Relaxed structures from a DFT study of these cases:
- (benzene)(1,3-cyclohexadiene)ruthenium adsorbed on amorphous TiO2 with 4.1 OH per nm²
- the reaction O-H* + Ru(C6H6)(chd) → O-Ru(C6H6)(chd·H)* (Ru(C6H6)(chd) = (benzene)(1,3-cyclohexadiene)ruthenium) on amorphous TiO2 with 4.1 OH per nm²
- the reaction Ru(C6H6)(chd) → Ru(C6H6)* + chd (Ru(C6H6)(chd) = (benzene)(1,3-cyclohexadiene)ruthenium) on amorphous TiO2 with 4.1 OH per nm²
- the reaction O-H* + Ru(C6H6)(chd) → O-Ru(chd)(C6H6·H)* (Ru(C6H6)(chd) = (benzene)(1,3-cyclohexadiene)ruthenium) on amorphous TiO2 with 4.1 OH per nm²

They can include metastable forms and reference structures, such as a clean host or a free molecule. Learned potentials proposed many of the starting structures, and made any amorphous part.

A slab (C12H20O75RuTi36), relaxed in r2SCAN+rVV10 with the first 47 atoms held:
144
Lattice="13 0 0 -6.5 11.2583 0 0 0 32.5" pbc="T T F"
O 7.145 3.862 6
O -3.152 5.491 6.403
O 4.19 3.112 6.476
O 3.922 0.177 6.751
Ti 8.773 4.061 6.781
O -2.293 8.465 6.923
O 9.6 2.466 7.042
Ti 5.65 3.967 7.07
Ti -2.344 6.75 7.476
Ti 3.905 1.723 7.724
O 5.365 5.664 7.66
Ti -2.189 10.043 7.885
O -0.652 6.258 7.987
Ti 9.406 1.253 8.396
O 8.118 4.448 8.43
O 4.618 8.38 8.356
O 4.009 11.092 8.418
O 5.609 2.754 8.466
O 7.615 0.843 8.588
O 2.293 1.978 8.579
O -0.467 9.516 8.633
O -3.709 9.711 8.83
Ti 5.281 6.845 9.042
O 4.681 0.531 9.054
O -3.212 6.684 9.059
O 7.301 7.459 9.077
O 1.489 4.777 9.332
O 6.505 10.214 9.358
Ti 4.756 9.804 9.48
Ti 6.247 1.338 9.596
Ti 8.244 5.801 9.605
Ti 0.102 5.889 9.558
Ti -5.104 9.102 9.731
O 9.808 2.031 9.946
O 3.756 6.204 9.909
Ti 1.299 1.832 10.098
Ti 0.307 9.35 10.187
O 2.165 9.78 10.227
O -0.526 1.768 10.281
O 6.402 5.481 10.282
O 0.693 7.411 10.531
Ti 2.87 4.807 10.566
O -1.097 5.112 10.661
O 4.293 3.589 10.766
O 5.373 8.192 10.752
O -0.17 11.157 10.923
O 1.778 0.325 10.963
O 6.781 2.57 11.073
Ti 10.99 1.423 11.197
O 8.903 5.041 11.155
O 1.802 3.092 11.328
O -1.383 8.98 11.278
O 4.387 10.723 11.274
Ti 5.807 4.26 11.446
O -4.393 8.755 11.434
Ti -2.452 4.95 11.837
Ti 2.666 10.124 11.96
O 10.7 3.055 12.148
O 1.959 5.509 12.111
O 8.761 0.713 12.167
Ti 1.504 7.298 12.303
Ti -2.837 8.576 12.33
O 4.684 5.584 12.371
Ti 5.077 7.5 12.362
O 3.124 8.128 12.364
O 0.932 9.355 12.429
O -2.441 6.764 12.53
Ti -0.752 10.422 12.619
Ti 2.143 0.087 12.73
Ti 7.449 1.842 12.681
O -2.703 10.612 12.721
O 6.805 6.981 12.981
O 11.909 1.184 13.082
Ti 1.866 3.428 13.198
O 6.34 3.893 13.317
O 6.238 0.751 13.466
O 2.155 1.669 13.539
O 5.463 8.97 13.469
O -5.594 10.348 13.631
O -2.21 4.747 13.79
O 0.473 6.919 13.844
Ti -1.455 2.993 13.88
Ti 5.414 10.802 13.922
O 0.261 3.671 13.956
H 0.211 5.991 13.962
Ti 7.323 8.356 14.005
O -1.163 9.177 13.973
O 3.493 10.479 14.023
O 8.378 2.596 14.129
O -3.771 8.182 14.064
O 3.253 4.021 14.236
Ti 4.783 4.948 14.2
Ti -2.92 6.431 14.433
O 4.389 6.683 14.677
H 7.085 0.346 14.98
O 8.532 5.601 15.017
Ti 7.497 4.146 15.058
O 10.775 2.413 15.38
Ti -0.405 8.315 15.357
O 1.413 8.824 15.398
H -2.551 10.858 15.412
O 7.863 0.316 15.565
O -1.634 6.855 15.551
Ti 2.699 10.017 15.637
O 5.789 11.168 15.649
O 5.873 4.631 15.69
O 6.76 8.073 15.688
Ti 9.059 1.851 15.797
H 3.386 2.009 15.833
Ti 5.038 7.571 16.146
H 6.555 10.812 16.125
C -3.296 11.131 16.147
C 2.873 1.23 16.38
O 3.99 8.991 16.446
O 8.172 3.184 16.539
O 9.82 0.332 16.822
H -3.675 9.082 16.76
O -0.908 9.229 16.774
H 10.793 0.303 16.851
C -3.946 10.12 16.909
C 1.906 1.579 17.349
H -1.416 9.846 17.346
H 1.691 2.622 17.544
H 5.388 5.65 17.51
O 5.021 6.539 17.623
H 6.696 0.915 17.671
C -4.921 10.454 17.878
C 1.298 0.565 18.138
Ru 3.48 0.33 18.309
H 5.045 2.669 18.394
H -5.388 9.674 18.465
C 6.43 0.986 18.728
H 0.375 10.119 18.719
C 5.088 1.675 18.837
H 0.593 0.834 18.915
H 7.209 1.597 19.203
C -0.142 10.848 19.345
C -1.6 10.448 19.539
H -1.78 9.384 19.678
C 4.227 1.447 19.958
C 4.087 0.076 20.321
H 0.357 10.828 20.321
H 3.612 2.22 20.404
H -3.123 11.013 21.074

A slab (C12H20O75RuTi36), relaxed in r2SCAN+rVV10 with the first 47 atoms held:
144
Lattice="13 0 0 -6.5 11.2583 0 0 0 32.5" pbc="T T F"
O 7.145 3.862 6
O -3.152 5.491 6.403
O 4.19 3.112 6.476
O 3.922 0.177 6.751
Ti 8.773 4.061 6.781
O -2.293 8.465 6.923
O 9.6 2.466 7.042
Ti 5.65 3.967 7.07
Ti -2.344 6.75 7.476
Ti 3.905 1.723 7.724
O 5.365 5.664 7.66
Ti -2.189 10.043 7.885
O -0.652 6.258 7.987
Ti 9.406 1.253 8.396
O 8.118 4.448 8.43
O 4.618 8.38 8.356
O 4.009 11.092 8.418
O 5.609 2.754 8.466
O 7.615 0.843 8.588
O 2.293 1.978 8.579
O -0.467 9.516 8.633
O -3.709 9.711 8.83
Ti 5.281 6.845 9.042
O 4.681 0.531 9.054
O -3.212 6.684 9.059
O 7.301 7.459 9.077
O 1.489 4.777 9.332
O 6.505 10.214 9.358
Ti 4.756 9.804 9.48
Ti 6.247 1.338 9.596
Ti 8.244 5.801 9.605
Ti 0.102 5.889 9.558
Ti -5.104 9.102 9.731
O 9.808 2.031 9.946
O 3.756 6.204 9.909
Ti 1.299 1.832 10.098
Ti 0.307 9.35 10.187
O 2.165 9.78 10.227
O -0.526 1.768 10.281
O 6.402 5.481 10.282
O 0.693 7.411 10.531
Ti 2.87 4.807 10.566
O -1.097 5.112 10.661
O 4.293 3.589 10.766
O 5.373 8.192 10.752
O -0.17 11.157 10.923
O 1.778 0.325 10.963
O 6.782 2.57 11.073
Ti 10.989 1.426 11.199
O 8.906 5.044 11.156
O 1.809 3.081 11.338
O -1.389 8.987 11.271
O 4.387 10.726 11.276
Ti 5.808 4.257 11.443
O -4.387 8.758 11.433
Ti -2.451 4.955 11.842
Ti 2.662 10.127 11.962
O 1.962 5.515 12.101
O 8.766 0.72 12.164
O 10.703 3.058 12.15
Ti 1.506 7.294 12.3
Ti -2.831 8.58 12.334
O 4.687 5.588 12.366
Ti 5.069 7.501 12.36
O 3.125 8.131 12.362
O 0.93 9.359 12.429
O -2.439 6.767 12.537
Ti -0.751 10.43 12.62
Ti 2.141 0.083 12.726
Ti 7.455 1.846 12.684
O -2.701 10.621 12.732
O 6.795 6.982 13
O 11.911 1.185 13.092
Ti 1.867 3.4 13.206
O 6.341 3.896 13.314
O 6.243 0.754 13.462
O 5.456 8.98 13.456
O 2.14 1.647 13.58
O -5.587 10.338 13.623
O -2.226 4.748 13.799
O 0.49 6.901 13.846
Ti -1.459 3.002 13.886
O 0.256 3.689 13.934
O -1.178 9.147 13.947
Ti 5.398 10.797 13.913
H 0.245 5.97 13.972
Ti 7.32 8.359 14.013
O 3.473 10.479 14.022
O 8.377 2.601 14.134
O -3.78 8.184 14.068
O 3.265 4.018 14.204
Ti 4.787 4.952 14.191
Ti -2.919 6.442 14.441
O 4.384 6.688 14.669
H 7.054 0.353 15.041
O 8.529 5.62 15.025
H 4.157 1.526 15.121
Ti 7.503 4.159 15.054
Ti -0.396 8.316 15.33
O 10.771 2.398 15.376
O 1.41 8.838 15.386
O 7.854 0.328 15.594
O -1.626 6.868 15.551
Ti 2.694 10.031 15.645
H -4.074 11.054 15.589
O 5.879 4.642 15.683
O 6.73 8.139 15.706
O 5.771 11.099 15.654
Ti 9.052 1.858 15.809
C 4.083 1.094 16.111
H 6.272 10.432 16.145
H 0.476 2.072 16.168
Ti 5.018 7.564 16.151
C 3.101 0.112 16.376
H 1.938 4.11 16.436
O 8.162 3.197 16.542
O 3.976 8.986 16.454
O 9.804 0.343 16.84
O -0.865 9.261 16.773
H 10.772 0.345 16.918
H 5.59 2.386 17
H -1.698 9.643 17.077
C 4.878 1.588 17.175
C 0.773 2.363 17.172
C 1.641 3.496 17.28
H 5.358 5.624 17.485
O 4.994 6.514 17.613
C -3.542 10.801 17.68
Ru 2.745 1.742 17.798
H -4.288 10.041 17.873
H -1.15 2.683 18.091
H -0.569 1.026 18.152
C -0.252 2.07 18.247
C 4.752 1.031 18.473
C 2.227 3.662 18.567
C 3.791 0.021 18.723
H 2.983 4.416 18.755
H 5.352 1.415 19.287
C 1.818 2.671 19.516
C 0.351 2.308 19.637
H -2.839 10.898 19.727
H -0.186 3.109 20.162
H 0.25 1.415 20.258
H 2.375 2.644 20.451

A slab (C12H20O75RuTi36), relaxed in r2SCAN+rVV10 with the first 47 atoms held:
144
Lattice="13 0 0 -6.5 11.2583 0 0 0 32.5" pbc="T T F"
O 7.145 3.862 6
O -3.152 5.491 6.403
O 4.19 3.112 6.476
O 3.922 0.177 6.751
Ti 8.773 4.061 6.781
O -2.293 8.465 6.923
O 9.6 2.466 7.042
Ti 5.65 3.967 7.07
Ti -2.344 6.75 7.476
Ti 3.905 1.723 7.724
O 5.365 5.664 7.66
Ti -2.189 10.043 7.885
O -0.652 6.258 7.987
Ti 9.406 1.253 8.396
O 8.118 4.448 8.43
O 4.618 8.38 8.356
O 4.009 11.092 8.418
O 5.609 2.754 8.466
O 7.615 0.843 8.588
O 2.293 1.978 8.579
O -0.467 9.516 8.633
O -3.709 9.711 8.83
Ti 5.281 6.845 9.042
O 4.681 0.531 9.054
O -3.212 6.684 9.059
O 7.301 7.459 9.077
O 1.489 4.777 9.332
O 6.505 10.214 9.358
Ti 4.756 9.804 9.48
Ti 6.247 1.338 9.596
Ti 8.244 5.801 9.605
Ti 0.102 5.889 9.558
Ti -5.104 9.102 9.731
O 9.808 2.031 9.946
O 3.756 6.204 9.909
Ti 1.299 1.832 10.098
Ti 0.307 9.35 10.187
O 2.165 9.78 10.227
O -0.526 1.768 10.281
O 6.402 5.481 10.282
O 0.693 7.411 10.531
Ti 2.87 4.807 10.566
O -1.097 5.112 10.661
O 4.293 3.589 10.766
O 5.373 8.192 10.752
O -0.17 11.157 10.923
O 1.778 0.325 10.963
O 6.784 2.572 11.074
Ti 10.987 1.42 11.196
O 8.898 5.036 11.155
O 1.81 3.083 11.335
O -1.388 8.982 11.264
O 4.398 10.724 11.278
Ti 5.808 4.256 11.444
O -4.386 8.764 11.434
Ti -2.456 4.952 11.833
Ti 2.66 10.126 11.958
O 10.71 3.058 12.141
O 1.957 5.506 12.108
O 8.782 0.728 12.162
Ti 1.509 7.306 12.296
Ti -2.825 8.587 12.331
O 4.689 5.584 12.373
Ti 5.07 7.499 12.356
O 3.131 8.117 12.361
O 0.927 9.342 12.443
O -2.447 6.767 12.529
Ti -0.747 10.442 12.613
Ti 2.143 0.094 12.731
Ti 7.481 1.861 12.68
O -2.697 10.632 12.73
O 6.799 6.99 12.997
O 11.902 1.185 13.099
Ti 1.86 3.419 13.201
O 6.342 3.898 13.324
O 6.294 0.746 13.467
O 5.445 8.979 13.46
O 2.119 1.661 13.577
O -5.6 10.344 13.613
O -2.256 4.74 13.79
Ti -1.457 3.008 13.878
O 0.247 3.709 13.939
O 0.522 6.891 13.903
O -1.191 9.136 13.935
Ti 5.406 10.797 13.911
H 0.308 5.951 14.024
Ti 7.319 8.369 14.007
O 3.466 10.475 14.037
O 8.403 2.624 14.138
O -3.787 8.184 14.066
O 3.253 4.017 14.221
Ti 4.779 4.941 14.198
Ti -2.951 6.428 14.421
O 4.384 6.683 14.68
H 7.108 0.396 14.997
O 8.496 5.629 15.03
Ti 7.486 4.158 15.065
H 4.68 0.069 15.32
Ti -0.383 8.253 15.254
O 10.811 2.425 15.398
O -1.655 6.832 15.539
O 1.32 8.934 15.477
O 7.877 0.375 15.598
H 3.723 1.499 15.625
O 5.862 4.629 15.697
O 6.723 8.161 15.705
Ti 2.692 10.068 15.656
O 5.776 11.094 15.666
Ti 9.083 1.894 15.802
H -3.574 10.027 15.971
C 4.109 0.585 16.094
Ti 5.015 7.579 16.143
H 6.292 10.402 16.108
H 1.995 0.183 16.436
O 3.938 8.981 16.46
O 8.182 3.211 16.554
C -3.537 10.94 16.575
H 10.82 0.329 16.835
O 9.846 0.358 16.83
O -1.064 9.021 16.849
H 5.939 1.483 16.952
H -1.848 8.516 17.096
C 5.037 0.943 17.23
H 5.36 5.641 17.463
O 5.015 6.535 17.61
C -3.362 10.573 18.037
H 2.123 8.653 18.419
H -4.012 9.781 18.404
C 4.528 1.213 18.533
Ru -1.244 10.486 18.514
H 1.767 11.117 18.718
C 1.245 9.013 18.944
C 3.51 0.318 18.978
C 1.045 10.422 19.127
H 4.957 1.954 19.198
H 0.371 7.081 19.231
C 0.289 8.147 19.4
H 3.137 0.352 19.996
C -0.874 8.68 20.048
C 0.153 10.881 20.131
H -1.666 8.008 20.356
H 6.728 0.628 20.526
C -0.839 9.986 20.599
H -1.547 10.288 21.361

A slab (C12H20O75RuTi36), relaxed in r2SCAN+rVV10 with the first 47 atoms held:
144
Lattice="13 0 0 -6.5 11.2583 0 0 0 32.5" pbc="T T F"
O 7.145 3.862 6
O -3.152 5.491 6.403
O 4.19 3.112 6.476
O 3.922 0.177 6.751
Ti 8.773 4.061 6.781
O -2.293 8.465 6.923
O 9.6 2.466 7.042
Ti 5.65 3.967 7.07
Ti -2.344 6.75 7.476
Ti 3.905 1.723 7.724
O 5.365 5.664 7.66
Ti -2.189 10.043 7.885
O -0.652 6.258 7.987
Ti 9.406 1.253 8.396
O 8.118 4.448 8.43
O 4.618 8.38 8.356
O 4.009 11.092 8.418
O 5.609 2.754 8.466
O 7.615 0.843 8.588
O 2.293 1.978 8.579
O -0.467 9.516 8.633
O -3.709 9.711 8.83
Ti 5.281 6.845 9.042
O 4.681 0.531 9.054
O -3.212 6.684 9.059
O 7.301 7.459 9.077
O 1.489 4.777 9.332
O 6.505 10.214 9.358
Ti 4.756 9.804 9.48
Ti 6.247 1.338 9.596
Ti 8.244 5.801 9.605
Ti 0.102 5.889 9.558
Ti -5.104 9.102 9.731
O 9.808 2.031 9.946
O 3.756 6.204 9.909
Ti 1.299 1.832 10.098
Ti 0.307 9.35 10.187
O 2.165 9.78 10.227
O -0.526 1.768 10.281
O 6.402 5.481 10.282
O 0.693 7.411 10.531
Ti 2.87 4.807 10.566
O -1.097 5.112 10.661
O 4.293 3.589 10.766
O 5.373 8.192 10.752
O -0.17 11.157 10.923
O 1.778 0.325 10.963
O 6.78 2.567 11.075
Ti 10.99 1.422 11.197
O 8.9 5.038 11.154
O 1.807 3.092 11.325
O -1.389 8.984 11.266
O 4.387 10.721 11.276
Ti 5.808 4.259 11.446
O -4.386 8.761 11.434
Ti -2.457 4.951 11.836
Ti 2.667 10.117 11.959
O 10.7 3.055 12.141
O 1.96 5.511 12.106
O 8.765 0.712 12.165
Ti 1.502 7.297 12.302
Ti -2.829 8.577 12.334
O 4.689 5.583 12.374
Ti 5.08 7.499 12.363
O 3.123 8.13 12.368
O 0.929 9.358 12.428
O -2.446 6.762 12.534
Ti -0.756 10.43 12.614
Ti 2.141 0.093 12.733
Ti 7.457 1.838 12.681
O -2.7 10.626 12.724
O 6.807 6.991 12.98
O 11.9 1.184 13.089
Ti 1.858 3.433 13.192
O 6.346 3.894 13.318
O 6.252 0.742 13.473
O 2.133 1.675 13.542
O 5.454 8.973 13.469
O -5.598 10.352 13.628
O -2.254 4.736 13.791
O 0.482 6.915 13.844
Ti -1.465 2.998 13.877
O 0.239 3.704 13.917
O -1.19 9.14 13.932
Ti 5.405 10.798 13.925
H 0.232 5.984 13.97
Ti 7.322 8.366 14.009
O 3.479 10.483 14.036
O 8.384 2.585 14.134
O -3.779 8.181 14.068
O 3.244 4.037 14.218
Ti 4.784 4.941 14.202
Ti -2.94 6.429 14.435
O 4.407 6.677 14.684
H 7.078 0.357 15.008
O 8.509 5.603 15.026
Ti 7.495 4.135 15.058
Ti -0.445 8.318 15.338
O 10.787 2.405 15.387
O 1.366 8.847 15.414
O -1.635 6.834 15.539
O 7.846 0.326 15.608
Ti 2.679 10.015 15.644
H -2.886 10.882 15.561
O 5.865 4.586 15.698
O 6.752 8.094 15.692
O 5.793 11.124 15.658
Ti 9.072 1.849 15.801
H 0.95 2.094 15.901
H 3.604 2.132 15.92
H 6.589 10.79 16.1
Ti 5.036 7.58 16.151
C 3.007 0.111 16.32
C 2.926 1.526 16.514
O 8.176 3.175 16.547
O 3.95 8.973 16.457
O -0.997 9.248 16.739
O 9.816 0.321 16.83
C 1.577 2.16 16.799
H 10.787 0.28 16.877
H 1.705 3.224 17.008
H -1.565 9.945 17.127
H -4.191 9.534 17.323
C -4.227 10.618 17.292
H 5.419 5.632 17.42
O 5.037 6.506 17.597
H -0.164 1.253 17.746
H 6.756 0.127 17.844
H 6.001 2.493 17.802
C 0.895 1.446 17.968
C 1.631 0.162 18.295
Ru 3.752 0.577 18.269
C 6.005 0.463 18.547
C 5.577 1.807 18.524
H 0.902 2.078 18.86
H -5.251 10.881 19.159
C 4.592 2.266 19.446
H 4.266 3.298 19.425
H -0.81 9.759 19.42
C -1.107 10.8 19.433
C 4.008 1.354 20.343
C -2.112 11.243 20.321
H 3.217 1.682 21.006
H -2.606 10.538 20.977

A slab (C12H20O75RuTi36), relaxed in r2SCAN+rVV10 with the first 47 atoms held:
144
Lattice="13 0 0 -6.5 11.2583 0 0 0 32.5" pbc="T T F"
O 7.145 3.862 6
O -3.152 5.491 6.403
O 4.19 3.112 6.476
O 3.922 0.177 6.751
Ti 8.773 4.061 6.781
O -2.293 8.465 6.923
O 9.6 2.466 7.042
Ti 5.65 3.967 7.07
Ti -2.344 6.75 7.476
Ti 3.905 1.723 7.724
O 5.365 5.664 7.66
Ti -2.189 10.043 7.885
O -0.652 6.258 7.987
Ti 9.406 1.253 8.396
O 8.118 4.448 8.43
O 4.618 8.38 8.356
O 4.009 11.092 8.418
O 5.609 2.754 8.466
O 7.615 0.843 8.588
O 2.293 1.978 8.579
O -0.467 9.516 8.633
O -3.709 9.711 8.83
Ti 5.281 6.845 9.042
O 4.681 0.531 9.054
O -3.212 6.684 9.059
O 7.301 7.459 9.077
O 1.489 4.777 9.332
O 6.505 10.214 9.358
Ti 4.756 9.804 9.48
Ti 6.247 1.338 9.596
Ti 8.244 5.801 9.605
Ti 0.102 5.889 9.558
Ti -5.104 9.102 9.731
O 9.808 2.031 9.946
O 3.756 6.204 9.909
Ti 1.299 1.832 10.098
Ti 0.307 9.35 10.187
O 2.165 9.78 10.227
O -0.526 1.768 10.281
O 6.402 5.481 10.282
O 0.693 7.411 10.531
Ti 2.87 4.807 10.566
O -1.097 5.112 10.661
O 4.293 3.589 10.766
O 5.373 8.192 10.752
O -0.17 11.157 10.923
O 1.778 0.325 10.963
O 6.783 2.572 11.073
Ti 10.987 1.42 11.196
O 8.899 5.037 11.156
O 1.81 3.083 11.336
O -1.387 8.981 11.263
O 4.397 10.725 11.278
Ti 5.809 4.256 11.443
O -4.386 8.763 11.433
Ti -2.455 4.952 11.835
Ti 2.66 10.128 11.959
O 10.71 3.058 12.142
O 1.957 5.508 12.108
O 8.782 0.729 12.162
Ti 1.509 7.305 12.297
Ti -2.824 8.587 12.33
O 4.689 5.583 12.373
Ti 5.069 7.499 12.356
O 3.13 8.116 12.361
O 0.928 9.342 12.441
O -2.444 6.766 12.531
Ti -0.748 10.44 12.611
Ti 2.142 0.092 12.731
Ti 7.48 1.862 12.682
O -2.697 10.63 12.729
O 6.798 6.987 12.998
O 11.903 1.185 13.1
Ti 1.861 3.415 13.202
O 6.342 3.897 13.325
O 6.293 0.747 13.466
O 5.445 8.978 13.46
O 2.119 1.658 13.578
O -5.598 10.342 13.613
O -2.252 4.74 13.792
Ti -1.456 3.007 13.879
O 0.249 3.706 13.94
O 0.518 6.891 13.898
O -1.19 9.14 13.939
Ti 5.407 10.797 13.911
H 0.296 5.952 14.016
Ti 7.319 8.366 14.007
O 3.468 10.475 14.035
O 8.404 2.623 14.139
O -3.787 8.181 14.066
O 3.256 4.014 14.22
Ti 4.781 4.94 14.197
Ti -2.948 6.429 14.422
O 4.383 6.681 14.679
H 7.108 0.393 14.996
O 8.499 5.627 15.03
Ti 7.488 4.158 15.065
H 4.699 0.056 15.326
Ti -0.381 8.254 15.256
O 10.81 2.423 15.398
O -1.654 6.836 15.542
O 1.326 8.928 15.469
O 7.878 0.372 15.596
H 3.727 1.48 15.609
O 5.864 4.631 15.698
O 6.724 8.158 15.703
Ti 2.694 10.066 15.655
O 5.777 11.093 15.665
Ti 9.082 1.892 15.802
H -3.555 10.01 15.967
C 4.118 0.574 16.089
Ti 5.016 7.575 16.142
H 6.29 10.4 16.109
H 2.006 0.161 16.429
O 3.942 8.981 16.458
O 8.182 3.209 16.554
C -3.524 10.923 16.57
H 10.819 0.327 16.836
O 9.846 0.356 16.83
O -1.045 9.026 16.854
H 5.929 1.504 16.953
H -1.831 8.527 17.11
C 5.034 0.951 17.229
H 5.36 5.638 17.459
O 5.017 6.532 17.609
C -3.349 10.559 18.033
H 2.16 8.734 18.422
H -3.991 9.76 18.399
C 4.514 1.219 18.528
Ru -1.23 10.502 18.522
H 1.76 11.192 18.725
C 1.275 9.078 18.946
C 3.507 0.31 18.973
C 1.051 10.484 19.134
H 4.931 1.967 19.192
H 0.434 7.131 19.229
C 0.335 8.195 19.401
H 3.13 0.342 19.989
C -0.838 8.707 20.052
C 0.154 10.924 20.142
H -1.618 8.022 20.357
H 6.712 0.672 20.539
C -0.822 10.011 20.608
H -1.536 10.3 21.369

A slab (C12H20O75RuTi36), relaxed in r2SCAN+rVV10 with the first 47 atoms held:
144
Lattice="13 0 0 -6.5 11.2583 0 0 0 32.5" pbc="T T F"
O 7.145 3.862 6
O -3.152 5.491 6.403
O 4.19 3.112 6.476
O 3.922 0.177 6.751
Ti 8.773 4.061 6.781
O -2.293 8.465 6.923
O 9.6 2.466 7.042
Ti 5.65 3.967 7.07
Ti -2.344 6.75 7.476
Ti 3.905 1.723 7.724
O 5.365 5.664 7.66
Ti -2.189 10.043 7.885
O -0.652 6.258 7.987
Ti 9.406 1.253 8.396
O 8.118 4.448 8.43
O 4.618 8.38 8.356
O 4.009 11.092 8.418
O 5.609 2.754 8.466
O 7.615 0.843 8.588
O 2.293 1.978 8.579
O -0.467 9.516 8.633
O -3.709 9.711 8.83
Ti 5.281 6.845 9.042
O 4.681 0.531 9.054
O -3.212 6.684 9.059
O 7.301 7.459 9.077
O 1.489 4.777 9.332
O 6.505 10.214 9.358
Ti 4.756 9.804 9.48
Ti 6.247 1.338 9.596
Ti 8.244 5.801 9.605
Ti 0.102 5.889 9.558
Ti -5.104 9.102 9.731
O 9.808 2.031 9.946
O 3.756 6.204 9.909
Ti 1.299 1.832 10.098
Ti 0.307 9.35 10.187
O 2.165 9.78 10.227
O -0.526 1.768 10.281
O 6.402 5.481 10.282
O 0.693 7.411 10.531
Ti 2.87 4.807 10.566
O -1.097 5.112 10.661
O 4.293 3.589 10.766
O 5.373 8.192 10.752
O -0.17 11.157 10.923
O 1.778 0.325 10.963
O 6.781 2.57 11.073
Ti 10.991 1.424 11.196
O 8.901 5.041 11.155
O 1.801 3.093 11.327
O -1.379 8.979 11.288
O 4.388 10.723 11.274
Ti 5.807 4.26 11.446
O -4.398 8.751 11.435
Ti -2.454 4.95 11.836
Ti 2.668 10.123 11.959
O 10.698 3.055 12.146
O 1.961 5.508 12.111
O 8.761 0.71 12.169
Ti 1.508 7.299 12.301
Ti -2.845 8.574 12.328
O 4.687 5.588 12.371
Ti 5.082 7.503 12.365
O 3.127 8.13 12.366
O 0.935 9.353 12.429
O -2.441 6.765 12.53
Ti -0.749 10.417 12.625
Ti 2.147 0.09 12.731
Ti 7.447 1.839 12.681
O -2.702 10.602 12.728
O 6.81 6.985 12.983
O 11.912 1.188 13.078
Ti 1.866 3.436 13.197
O 6.337 3.894 13.318
O 6.232 0.754 13.465
O 2.154 1.675 13.531
O 5.47 8.974 13.47
O -5.59 10.357 13.636
O -2.214 4.746 13.786
O 0.482 6.916 13.843
Ti -1.455 2.995 13.879
Ti 5.415 10.809 13.923
O 0.261 3.677 13.955
H 0.215 5.989 13.957
Ti 7.327 8.362 14.006
O -1.14 9.195 14.003
O 3.5 10.486 14.03
O 8.375 2.595 14.128
O -3.763 8.188 14.064
O 3.252 4.03 14.233
Ti 4.785 4.954 14.199
Ti -2.919 6.43 14.433
O 4.4 6.69 14.676
H 7.079 0.346 14.994
O 8.531 5.599 15.017
Ti 7.496 4.144 15.058
O 10.772 2.419 15.376
Ti -0.391 8.301 15.369
O 1.425 8.819 15.408
H -2.476 10.599 15.373
H 4 1.844 15.523
O -1.625 6.84 15.542
O 7.862 0.317 15.573
Ti 2.704 10.018 15.643
O 5.796 11.187 15.646
O 5.871 4.623 15.69
O 6.773 8.077 15.69
Ti 9.058 1.85 15.795
C 3.328 1.26 16.138
Ti 5.05 7.58 16.146
H 6.63 10.955 16.085
C -3.146 11.1 16.057
O 4 8.999 16.448
O 8.167 3.179 16.54
O 9.829 0.335 16.819
H 10.801 0.306 16.844
O -0.893 9.186 16.808
H -3.939 9.256 16.876
C -3.989 10.338 16.901
C 2.424 1.914 17
H 2.413 2.996 17.049
H -1.413 9.883 17.271
H 5.412 5.654 17.483
O 5.03 6.535 17.612
C -4.866 10.986 17.81
C 1.607 1.149 17.868
H 6.077 2.02 17.903
H 0.572 10.99 17.957
Ru 3.695 0.488 18.177
H -5.475 10.398 18.486
C 5.701 1.249 18.573
H 0.954 1.645 18.576
C 6.686 0.143 18.892
H -0.321 9.322 19.269
H 7.551 0.564 19.422
C 4.77 1.681 19.57
H 4.482 2.716 19.715
C -0.49 10.302 19.719
C -1.981 10.573 19.828
H -2.579 9.739 20.187
C 4.106 0.62 20.251
H -0.066 10.256 20.729
H 3.297 0.809 20.947
